Relaxed structures: Fm-3m NaCl(110) on R-3 CaSnO3(01-12)

3 cells of NaCl(110) on 2 of CaSnO3(01-12), with [001] along [2-1-10]; the film is strained by +1.8% and −0.9% in the plane and −0.6% along its normal. The learned potential PET-MAD placed the film on the substrate, for up to three pairs of terminations. DFT then relaxed up to 6 Å on each side of the interface, with the rest of the substrate held and the rest of the film rigid, and the same atoms of each slab alone.

The interface (20 Ca, 30 Cl, 30 Na, 60 O and 20 Sn atoms), relaxed in r2SCAN+rVV10:
160
Lattice="5.5036 0 0 0 11.9917 0 0 0 51.84" pbc="T T F"
O 0.618 4.533 6.772
O 0.618 10.529 6.772
O 1.688 1.416 7.047
O 1.688 7.412 7.047
Ca 2.605 3.558 7.053
Ca 2.605 9.554 7.053
Sn 0.044 0.306 7.423
Sn 0.044 6.302 7.423
O 4.342 1.908 7.847
O 4.342 7.904 7.847
O 3.803 5.287 8.106
O 3.803 11.283 8.106
Sn 2.728 0.902 8.805
Sn 2.728 6.898 8.805
Ca 5.462 3.626 8.919
Ca 5.462 9.621 8.919
O 0.954 5.937 9.234
O 0.954 11.932 9.234
O 2.104 2.862 9.355
O 2.104 8.858 9.355
O 3.431 0.979 10.742
O 3.431 6.974 10.742
O 4.548 3.858 11.023
O 4.548 9.854 11.023
Ca 5.483 0.103 11.225
Ca 5.483 6.099 11.225
Sn 2.749 2.901 11.303
Sn 2.749 8.897 11.303
O 1.628 4.468 12
O 1.628 10.464 12
O 1.124 1.834 12.175
O 1.124 7.83 12.175
Sn 0 3.411 12.862
Sn 0 9.407 12.862
Ca 2.752 0.2 12.995
Ca 2.752 6.196 12.995
O 3.713 2.445 13.154
O 3.713 8.441 13.154
O 4.838 5.351 13.412
O 4.838 11.347 13.412
O 0.666 3.477 14.805
O 0.666 9.473 14.805
O 1.79 0.387 15.063
O 1.79 6.383 15.063
Ca 2.752 2.633 15.222
Ca 2.752 8.628 15.222
Sn 0 5.417 15.355
Sn 0 11.413 15.355
O 4.379 0.999 16.042
O 4.379 6.994 16.042
O 3.876 4.36 16.217
O 3.876 10.355 16.217
Sn 2.752 5.937 16.904
Sn 2.752 11.932 16.904
Ca 0 2.726 17.037
Ca 0 8.721 17.037
O 0.962 4.971 17.196
O 0.962 10.967 17.196
O 2.086 1.881 17.454
O 2.086 7.877 17.454
O 3.418 0.007 18.847
O 3.418 6.003 18.847
O 4.542 2.913 19.105
O 4.542 8.909 19.105
Ca 0 5.158 19.264
Ca 0 11.154 19.264
Sn 2.752 1.947 19.397
Sn 2.752 7.943 19.397
O 1.628 3.524 20.084
O 1.628 9.52 20.084
O 1.124 0.89 20.259
O 1.124 6.886 20.259
Sn 5.498 2.455 20.941
Ca 2.785 5.247 21.017
Sn 0.002 8.46 20.952
Ca 2.776 11.243 21.056
O 3.698 1.506 21.243
O 3.712 7.501 21.234
O 4.836 4.378 21.512
O 4.85 10.39 21.52
O 0.641 2.477 22.882
O 0.66 8.496 22.896
O 1.8 5.389 23.008
O 1.82 11.395 23.087
Ca 2.732 1.703 23.338
Ca 2.757 7.732 23.312
Sn 0.043 4.428 23.441
Sn 0.047 10.439 23.465
O 4.424 0.054 24.127
O 4.447 6.042 24.095
O 3.923 3.43 24.346
O 3.92 9.423 24.322
Sn 2.747 5.044 24.782
Sn 2.777 11.029 24.908
Ca 0.015 1.772 25.142
O 1.162 3.869 25.202
Ca 0.032 7.787 25.203
O 1.097 9.934 25.272
O 2.074 6.781 25.456
O 2.027 0.781 25.57
Na 2.045 2.433 27.302
Cl 3.94 10.634 27.367
Na 1.15 10.784 27.467
Cl 4.691 2.513 27.641
Cl 4.689 6.646 27.605
Na 1.963 6.65 27.691
Cl 1.874 4.555 29.393
Na 4.629 4.572 29.434
Cl 1.606 8.693 29.432
Cl 1.609 0.597 29.478
Na 4.34 0.599 29.498
Na 4.356 8.638 29.45
Na 1.702 2.61 31.393
Cl 4.455 2.609 31.434
Na 1.698 6.598 31.391
Cl 4.451 6.609 31.393
Na 1.663 10.616 31.428
Cl 4.413 10.596 31.398
Cl 1.688 0.61 33.366
Na 4.44 0.61 33.366
Cl 1.688 4.607 33.366
Na 4.44 4.607 33.366
Cl 1.688 8.604 33.366
Na 4.44 8.604 33.366
Na 1.688 2.609 35.317
Cl 4.44 2.609 35.317
Na 1.688 6.606 35.317
Cl 4.44 6.606 35.317
Na 1.688 10.603 35.317
Cl 4.44 10.603 35.317
Cl 1.688 0.61 37.268
Na 4.44 0.61 37.268
Cl 1.688 4.607 37.268
Na 4.44 4.607 37.268
Cl 1.688 8.604 37.268
Na 4.44 8.604 37.268
Na 1.688 2.609 39.219
Cl 4.44 2.609 39.219
Na 1.688 6.606 39.219
Cl 4.44 6.606 39.219
Na 1.688 10.603 39.219
Cl 4.44 10.603 39.219
Na 4.438 0.61 41.137
Na 4.438 4.608 41.137
Na 4.438 8.605 41.137
Cl 1.688 0.609 41.186
Cl 1.688 4.607 41.186
Cl 1.688 8.604 41.186
Cl 4.442 2.609 43.097
Cl 4.442 6.606 43.097
Cl 4.442 10.603 43.097
Na 1.692 2.612 43.195
Na 1.692 6.609 43.195
Na 1.692 10.606 43.195
Na 4.44 0.608 44.886
Na 4.44 4.605 44.886
Na 4.44 8.603 44.886
Cl 1.69 0.61 45.095
Cl 1.69 4.607 45.095
Cl 1.69 8.605 45.095

The strained slab of Fm-3m NaCl(110) alone (30 Cl and 30 Na atoms), relaxed in r2SCAN+rVV10:
60
Lattice="5.5036 0 0 0 11.9917 0 0 0 30.72" pbc="T T F"
Cl 4.434 2.594 6.559
Cl 4.444 6.589 6.556
Cl 4.439 10.587 6.558
Na 1.679 2.599 6.765
Na 1.692 6.594 6.761
Na 1.685 10.594 6.765
Na 4.438 0.597 8.448
Na 4.44 4.592 8.451
Na 4.442 8.588 8.451
Cl 1.685 0.604 8.559
Cl 1.687 4.601 8.558
Cl 1.688 8.597 8.558
Na 1.689 2.602 10.52
Cl 4.44 2.597 10.472
Na 1.689 6.6 10.518
Cl 4.44 6.594 10.47
Na 1.685 10.597 10.518
Cl 4.438 10.591 10.47
Cl 1.689 0.602 12.435
Na 4.44 0.602 12.435
Cl 1.689 4.599 12.435
Na 4.44 4.599 12.435
Cl 1.689 8.596 12.435
Na 4.44 8.596 12.435
Na 1.689 2.6 14.386
Cl 4.44 2.6 14.386
Na 1.689 6.597 14.386
Cl 4.44 6.597 14.386
Na 1.689 10.595 14.386
Cl 4.44 10.595 14.386
Cl 1.689 0.602 16.337
Na 4.44 0.602 16.337
Cl 1.689 4.599 16.337
Na 4.44 4.599 16.337
Cl 1.689 8.596 16.337
Na 4.44 8.596 16.337
Na 1.689 2.6 18.288
Cl 4.44 2.6 18.288
Na 1.689 6.597 18.288
Cl 4.44 6.597 18.288
Na 1.689 10.595 18.288
Cl 4.44 10.595 18.288
Na 4.439 0.602 20.207
Na 4.439 4.599 20.207
Na 4.439 8.596 20.207
Cl 1.689 0.601 20.255
Cl 1.689 4.598 20.255
Cl 1.689 8.595 20.255
Cl 4.443 2.6 22.166
Cl 4.443 6.598 22.166
Cl 4.443 10.595 22.166
Na 1.692 2.603 22.264
Na 1.692 6.6 22.264
Na 1.692 10.598 22.264
Na 4.441 0.6 23.956
Na 4.441 4.597 23.956
Na 4.441 8.594 23.956
Cl 1.691 0.602 24.164
Cl 1.691 4.599 24.164
Cl 1.691 8.596 24.164
